Relaxed surfaces of MnCoO2 (R-3m)

Miller indices refer to the conventional cell with roughly a = 3.1 Å, c = 15.1 Å. A slab's termination, or an adsorbate's site, needn't be the most stable one. Unless it was free, the lattice is the bulk crystal's, which may come from another functional.

A (10-14) slab with O2H added as an adsorbate (8 Co, 1 H, 8 Mn and 18 O atoms, net moment 1 μB), relaxed in r2SCAN+U with the first 8 atoms held:
35
Lattice="-6.1819 0 0 -3.0909 -6.1153 0 0 0 20.8679" pbc="T T F"
Mn -7.733 -4.593 5.927
Mn -4.642 -4.593 5.931
O -6.187 -3.011 5.9
O -3.096 -3.012 5.9
O -6.181 -0.026 5.949
Co -4.644 -1.522 5.964
Co -1.551 -1.523 5.964
O -3.09 -0.026 5.952
Co -6.183 -6.089 8.077
Co -3.096 -6.089 8.091
O -7.737 -4.588 8.11
O -4.633 -4.578 8.108
Mn -6.192 -3.041 8.103
Mn -3.087 -3.039 8.103
O -4.641 -1.483 8.076
O -1.548 -1.476 8.094
O -6.185 -6.028 10.162
O -3.094 -6.033 10.214
Co -4.643 -4.565 10.246
Mn -4.642 -1.491 10.227
Co -7.723 -4.556 10.288
Mn -1.554 -1.493 10.303
O -3.093 -3.085 10.412
O -6.202 -3.048 10.376
O -4.779 -4.75 12.33
O -4.542 -1.292 12.319
Mn -6.194 -6.085 12.393
Mn -3.087 -6.04 12.446
O -7.562 -4.639 12.429
Co -6.028 -3.115 12.508
Co -3.123 -2.96 12.542
O -1.689 -1.343 12.453
O -3.72 -2.967 14.423
O -5.199 -2.892 14.421
H -5.403 -3.567 15.08

A (10-14) slab with O2H added as an adsorbate (8 Co, 1 H, 8 Mn and 18 O atoms, net moment 3 μB), relaxed in r2SCAN+U with the first 8 atoms held:
35
Lattice="-6.1819 0 0 -3.0909 -6.1153 0 0 0 20.8679" pbc="T T F"
Mn -7.733 -4.593 5.927
Mn -4.642 -4.593 5.931
O -6.187 -3.011 5.9
O -3.096 -3.012 5.9
O -6.181 -0.026 5.949
Co -4.644 -1.522 5.964
Co -1.551 -1.523 5.964
O -3.09 -0.026 5.952
Co -6.183 -6.087 8.091
Co -3.097 -6.091 8.09
O -7.74 -4.597 8.109
O -4.63 -4.585 8.108
Mn -6.194 -3.042 8.096
Mn -3.086 -3.038 8.096
O -4.631 -1.477 8.074
O -1.556 -1.467 8.09
O -6.186 -6.029 10.224
O -3.093 -6.035 10.23
Co -4.642 -4.551 10.244
Mn -4.65 -1.496 10.225
Co -7.727 -4.544 10.291
O -6.2 -3.063 10.296
Mn -1.546 -1.499 10.301
O -3.075 -3.067 10.392
O -4.595 -4.506 12.316
O -4.593 -1.511 12.317
Mn -6.19 -6.079 12.405
Mn -3.08 -6.059 12.419
O -7.787 -4.474 12.423
Co -3.182 -3.026 12.438
O -1.592 -1.535 12.441
Co -6.159 -3.016 12.505
O -3.437 -2.963 14.261
O -4.869 -2.979 14.536
H -4.947 -3.853 14.942

A (10-14) slab with O2H added as an adsorbate (8 Co, 1 H, 8 Mn and 18 O atoms, net moment 3 μB), relaxed in r2SCAN+U with the first 8 atoms held:
35
Lattice="-6.1819 0 0 -3.0909 -6.1153 0 0 0 20.8679" pbc="T T F"
Mn -7.733 -4.593 5.927
Mn -4.642 -4.593 5.931
O -6.187 -3.011 5.9
O -3.096 -3.012 5.9
O -6.181 -0.026 5.949
Co -4.644 -1.522 5.964
Co -1.551 -1.523 5.964
O -3.09 -0.026 5.952
Co -6.183 -6.093 8.088
Co -3.093 -6.099 8.098
O -7.744 -4.596 8.108
O -4.625 -4.597 8.11
Mn -6.183 -3.039 8.084
Mn -3.096 -3.032 8.102
O -4.63 -1.468 8.083
O -1.554 -1.47 8.082
O -6.179 -6.049 10.225
Co -7.733 -4.563 10.24
O -6.178 -3.062 10.247
O -3.094 -6.048 10.267
Co -4.628 -4.56 10.254
Mn -4.642 -1.49 10.287
Mn -1.541 -1.492 10.28
O -3.093 -3.045 10.385
O -7.723 -4.478 12.295
O -4.598 -4.454 12.32
Mn -6.183 -6.104 12.385
Co -3.086 -3.108 12.441
Co -6.194 -3.011 12.372
O -4.607 -1.556 12.44
O -1.609 -1.557 12.437
Mn -3.08 -6.033 12.556
O -2.988 -3.291 14.267
O -3.061 -4.707 14.591
H -3.936 -4.746 15.001

A (10-14) slab with O2H added as an adsorbate (8 Co, 1 H, 8 Mn and 18 O atoms, net moment 1 μB), relaxed in r2SCAN+U with the first 8 atoms held:
35
Lattice="-6.1819 0 0 -3.0909 -6.1153 0 0 0 20.8679" pbc="T T F"
Mn -7.733 -4.593 5.927
Mn -4.642 -4.593 5.931
O -6.187 -3.011 5.9
O -3.096 -3.012 5.9
O -6.181 -0.026 5.949
Co -4.644 -1.522 5.964
Co -1.551 -1.523 5.964
O -3.09 -0.026 5.952
Co -6.186 -6.089 8.089
Co -3.092 -6.091 8.09
O -7.735 -4.591 8.11
O -4.636 -4.593 8.113
Mn -6.184 -3.038 8.09
Mn -3.096 -3.038 8.103
O -4.635 -1.471 8.086
O -1.551 -1.471 8.084
O -6.187 -6.041 10.226
O -3.091 -6.029 10.221
Co -7.729 -4.552 10.259
Co -4.638 -4.55 10.268
O -6.179 -3.067 10.295
Mn -4.635 -1.494 10.28
Mn -1.556 -1.491 10.26
O -3.097 -3.054 10.379
Mn -6.177 -6.072 12.423
Mn -3.083 -6.056 12.417
O -7.702 -4.576 12.362
O -4.645 -4.528 12.39
Co -6.227 -3.007 12.418
O -1.518 -1.427 12.392
O -4.695 -1.471 12.454
Co -3.102 -3.053 12.552
O -2.947 -2.915 14.442
O -1.596 -3.111 14.841
H -1.583 -2.645 15.687

A (10-14) slab with O2H added as an adsorbate (8 Co, 1 H, 8 Mn and 18 O atoms, net moment 3 μB), relaxed in r2SCAN+U with the first 8 atoms held:
35
Lattice="-6.1819 0 0 -3.0909 -6.1153 0 0 0 20.8679" pbc="T T F"
Mn -7.733 -4.593 5.927
Mn -4.642 -4.593 5.931
O -6.187 -3.011 5.9
O -3.096 -3.012 5.9
O -6.181 -0.026 5.949
Co -4.644 -1.522 5.964
Co -1.551 -1.523 5.964
O -3.09 -0.026 5.952
Co -6.185 -6.089 8.091
Co -3.094 -6.094 8.092
O -7.742 -4.589 8.108
O -4.632 -4.595 8.11
Mn -6.18 -3.038 8.092
Mn -3.101 -3.034 8.097
O -4.631 -1.466 8.087
O -1.555 -1.473 8.08
O -6.182 -6.036 10.226
O -3.099 -6.042 10.238
Co -7.725 -4.551 10.237
Co -4.634 -4.546 10.274
O -6.169 -3.059 10.28
Mn -4.639 -1.496 10.296
Mn -1.544 -1.493 10.258
O -3.1 -3.052 10.382
O -7.721 -4.495 12.298
Mn -6.191 -6.075 12.406
Mn -3.088 -6.036 12.431
O -4.556 -4.463 12.378
Co -3.042 -3.05 12.449
Co -6.213 -3.029 12.443
O -4.658 -1.521 12.444
O -1.645 -1.534 12.391
O -2.912 -3.198 14.271
O -7.725 -3.087 14.693
H -1.517 -2.171 14.999

A (10-14) slab with O2H added as an adsorbate (8 Co, 1 H, 8 Mn and 18 O atoms, net moment 1 μB), relaxed in r2SCAN+U with the first 8 atoms held:
35
Lattice="-6.1819 0 0 -3.0909 -6.1153 0 0 0 20.8679" pbc="T T F"
Mn -7.733 -4.593 5.927
Mn -4.642 -4.593 5.931
O -6.187 -3.011 5.9
O -3.096 -3.012 5.9
O -6.181 -0.026 5.949
Co -4.644 -1.522 5.964
Co -1.551 -1.523 5.964
O -3.09 -0.026 5.952
Co -6.19 -6.081 8.094
Co -3.091 -6.086 8.087
O -7.737 -4.59 8.109
O -4.637 -4.594 8.11
Mn -6.187 -3.039 8.087
Mn -3.095 -3.043 8.107
O -4.629 -1.469 8.088
O -1.558 -1.466 8.081
O -3.086 -6.014 10.214
Mn -1.566 -1.482 10.244
O -6.195 -6.025 10.258
Co -7.723 -4.552 10.29
Co -4.643 -4.555 10.272
O -6.176 -3.074 10.268
Mn -4.634 -1.482 10.268
O -3.091 -3.062 10.384
O -1.515 -1.446 12.334
Mn -3.086 -6.065 12.397
O -7.708 -4.535 12.435
O -4.582 -4.468 12.395
Co -6.261 -2.994 12.372
O -4.717 -1.527 12.421
Mn -6.165 -6.086 12.535
Co -3.187 -3.03 12.55
O -2.896 -2.608 14.369
O -3.081 -1.212 14.66
H -4.018 -1.203 14.907

A (10-14) slab with O2H added as an adsorbate (8 Co, 1 H, 8 Mn and 18 O atoms, net moment 3 μB), relaxed in r2SCAN+U with the first 8 atoms held:
35
Lattice="-6.1819 0 0 -3.0909 -6.1153 0 0 0 20.8679" pbc="T T F"
Mn -7.733 -4.593 5.927
Mn -4.642 -4.593 5.931
O -6.187 -3.011 5.9
O -3.096 -3.012 5.9
O -6.181 -0.026 5.949
Co -4.644 -1.522 5.964
Co -1.551 -1.523 5.964
O -3.09 -0.026 5.952
Co -9.253 -6.091 8.089
Co -6.189 -6.093 8.084
O -7.714 -4.588 8.097
O -4.635 -4.607 8.108
Mn -3.111 -3.051 8.113
Mn -6.159 -3.044 8.079
O -4.633 -1.459 8.057
O -1.559 -1.484 8.199
O -9.22 -6.022 10.157
Co -7.742 -4.522 10.229
O -6.353 -2.928 10.213
Mn -1.537 -1.475 10.214
O -2.937 -0.05 10.183
Co -4.635 -4.585 10.301
O -3.198 -3.073 10.294
Mn -4.655 -1.505 10.341
O -1.513 -1.441 12.086
O -7.693 -4.589 12.214
O -4.72 -4.552 12.344
Mn -3.086 -5.993 12.404
Co -3.011 -3.047 12.43
O -4.717 -1.478 12.438
Co -6.184 -3.045 12.537
Mn -3.133 -0.005 12.457
O -2.591 -2.873 14.236
O -7.301 -3.034 14.389
H -7.12 -2.295 14.983

A (10-14) slab with O2H added as an adsorbate (8 Co, 1 H, 8 Mn and 18 O atoms, net moment 3 μB), relaxed in r2SCAN+U with the first 8 atoms held:
35
Lattice="-6.1819 0 0 -3.0909 -6.1153 0 0 0 20.8679" pbc="T T F"
Mn -7.733 -4.593 5.927
Mn -4.642 -4.593 5.931
O -6.187 -3.011 5.9
O -3.096 -3.012 5.9
O -6.181 -0.026 5.949
Co -4.644 -1.522 5.964
Co -1.551 -1.523 5.964
O -3.09 -0.026 5.952
Co -6.204 -6.093 8.087
Co -3.092 -6.092 8.079
O -7.755 -4.603 8.105
O -4.639 -4.607 8.099
Mn -6.177 -3.06 8.086
Mn -3.115 -3.058 8.11
O -4.639 -1.47 8.059
O -1.553 -1.486 8.203
O -3.224 -6.113 10.173
O -6.217 -6.047 10.164
O -6.123 -3.058 10.211
Mn -1.533 -1.479 10.227
Co -7.688 -4.56 10.276
Co -4.676 -4.597 10.29
O -2.924 -2.965 10.291
Mn -4.619 -1.486 10.292
O -1.49 -1.462 12.081
O -7.621 -4.549 12.321
O -4.617 -4.526 12.345
Co -6.142 -3.055 12.35
Mn -3.059 -5.977 12.419
O -4.764 -1.475 12.376
Co -3.063 -2.963 12.465
Mn -3.092 -0.017 12.613
O -2.707 -2.65 14.262
O -2.823 -1.195 14.533
H -3.612 -1.194 15.09

A (10-14) slab with O2H added as an adsorbate (8 Co, 1 H, 8 Mn and 18 O atoms, net moment 1 μB), relaxed in r2SCAN+U with the first 8 atoms held:
35
Lattice="-6.1819 0 0 -3.0909 -6.1153 0 0 0 20.8679" pbc="T T F"
Mn -7.733 -4.593 5.927
Mn -4.642 -4.593 5.931
O -6.187 -3.011 5.9
O -3.096 -3.012 5.9
O -6.181 -0.026 5.949
Co -4.644 -1.522 5.964
Co -1.551 -1.523 5.964
O -3.09 -0.026 5.952
Co -6.186 -6.083 8.078
Co -3.092 -6.085 8.09
O -7.739 -4.582 8.107
O -4.631 -4.584 8.108
Mn -6.184 -3.043 8.097
Mn -3.094 -3.046 8.106
O -4.635 -1.481 8.088
O -1.551 -1.48 8.085
O -6.189 -6.023 10.172
O -3.093 -6.015 10.207
Mn -1.561 -1.476 10.243
Co -7.713 -4.567 10.286
Co -4.651 -4.568 10.283
O -6.183 -3.055 10.327
Mn -4.617 -1.477 10.255
O -3.092 -3.112 10.448
O -1.611 -1.312 12.34
Mn -3.092 -5.988 12.414
O -7.542 -4.66 12.44
O -4.817 -4.685 12.441
Co -6.116 -3.046 12.4
O -4.649 -1.362 12.365
Mn -6.184 -6.099 12.547
Co -3.019 -2.896 12.582
O -3.042 -2.629 14.434
O -2.999 -1.169 14.655
H -3.733 -1.077 15.275

A (10-14) slab with O2H added as an adsorbate (8 Co, 1 H, 8 Mn and 18 O atoms, net moment 1 μB), relaxed in r2SCAN+U with the first 8 atoms held:
35
Lattice="-6.1819 0 0 -3.0909 -6.1153 0 0 0 20.8679" pbc="T T F"
Mn -7.733 -4.593 5.927
Mn -4.642 -4.593 5.931
O -6.187 -3.011 5.9
O -3.096 -3.012 5.9
O -6.181 -0.026 5.949
Co -4.644 -1.522 5.964
Co -1.551 -1.523 5.964
O -3.09 -0.026 5.952
Co -6.179 -6.094 8.09
Co -3.093 -6.094 8.077
O -7.722 -4.58 8.106
O -4.639 -4.583 8.11
Mn -6.174 -3.036 8.101
Mn -3.095 -3.039 8.102
O -4.634 -1.479 8.094
O -1.547 -1.485 8.078
O -6.172 -6.054 10.206
O -3.097 -6.028 10.157
Co -7.721 -4.57 10.227
Co -4.625 -4.554 10.282
Mn -4.621 -1.484 10.298
Mn -1.532 -1.498 10.258
O -6.171 -3.078 10.384
O -3.092 -3.034 10.414
O -7.812 -4.77 12.265
Mn -6.17 -6.083 12.438
Mn -3.104 -6.034 12.39
O -4.529 -4.589 12.403
O -1.42 -1.257 12.368
Co -2.855 -3.124 12.483
Co -6.077 -2.988 12.506
O -4.861 -1.33 12.468
O -2.435 -3.075 14.281
O -7.135 -3.151 14.362
H -6.965 -2.359 14.89

A (10-14) slab with O2H added as an adsorbate (8 Co, 1 H, 8 Mn and 18 O atoms, net moment 1 μB), relaxed in r2SCAN+U with the first 8 atoms held:
35
Lattice="-6.1819 0 0 -3.0909 -6.1153 0 0 0 20.8679" pbc="T T F"
Mn -7.733 -4.593 5.927
Mn -4.642 -4.593 5.931
O -6.187 -3.011 5.9
O -3.096 -3.012 5.9
O -6.181 -0.026 5.949
Co -4.644 -1.522 5.964
Co -1.551 -1.523 5.964
O -3.09 -0.026 5.952
Co -6.187 -6.094 8.091
Co -3.091 -6.092 8.075
O -7.726 -4.58 8.106
O -4.646 -4.587 8.113
Mn -6.18 -3.04 8.103
Mn -3.1 -3.042 8.109
O -4.638 -1.476 8.091
O -1.55 -1.48 8.075
O -6.18 -6.068 10.23
O -3.087 -6.03 10.163
Co -7.725 -4.587 10.244
Mn -1.548 -1.503 10.232
Co -4.639 -4.577 10.283
Mn -4.641 -1.515 10.298
O -6.185 -3.105 10.366
O -3.104 -3.05 10.385
O -7.781 -4.775 12.319
O -1.361 -1.271 12.318
Mn -9.256 -6.085 12.368
O -4.509 -4.689 12.414
Co -3.091 -3.225 12.538
Co -6.284 -2.99 12.5
O -4.855 -1.413 12.451
Mn -3.083 -0.049 12.457
O -2.539 -2.789 14.283
O -7.266 -3.076 14.402
H -7.014 -2.352 14.99

A (10-14) slab (8 Co, 8 Mn and 16 O atoms), relaxed in r2SCAN+U with the first 8 atoms held:
32
Lattice="-6.1819 0 0 -3.0909 -6.1153 0 0 0 20.8679" pbc="T T F"
Mn -7.733 -4.593 5.927
Mn -4.642 -4.593 5.931
O -6.187 -3.011 5.9
O -3.096 -3.012 5.9
O -6.181 -0.026 5.949
Co -4.644 -1.522 5.964
Co -1.551 -1.523 5.964
O -3.09 -0.026 5.952
Co -6.185 -6.092 8.092
Co -3.094 -6.091 8.092
O -7.731 -4.601 8.115
O -4.64 -4.602 8.116
Mn -6.186 -3.04 8.091
Mn -3.095 -3.039 8.091
O -4.639 -1.459 8.087
O -1.547 -1.46 8.087
O -6.186 -6.043 10.262
O -3.095 -6.043 10.263
Co -7.732 -4.566 10.273
Co -4.641 -4.566 10.273
O -6.185 -3.072 10.27
O -3.094 -3.072 10.269
Mn -4.641 -1.502 10.283
Mn -1.55 -1.5 10.282
Mn -6.188 -6.114 12.436
Mn -3.096 -6.114 12.437
O -7.733 -4.548 12.435
O -4.643 -4.549 12.435
Co -6.186 -3.086 12.397
Co -3.095 -3.085 12.397
O -4.636 -1.564 12.447
O -1.546 -1.563 12.447
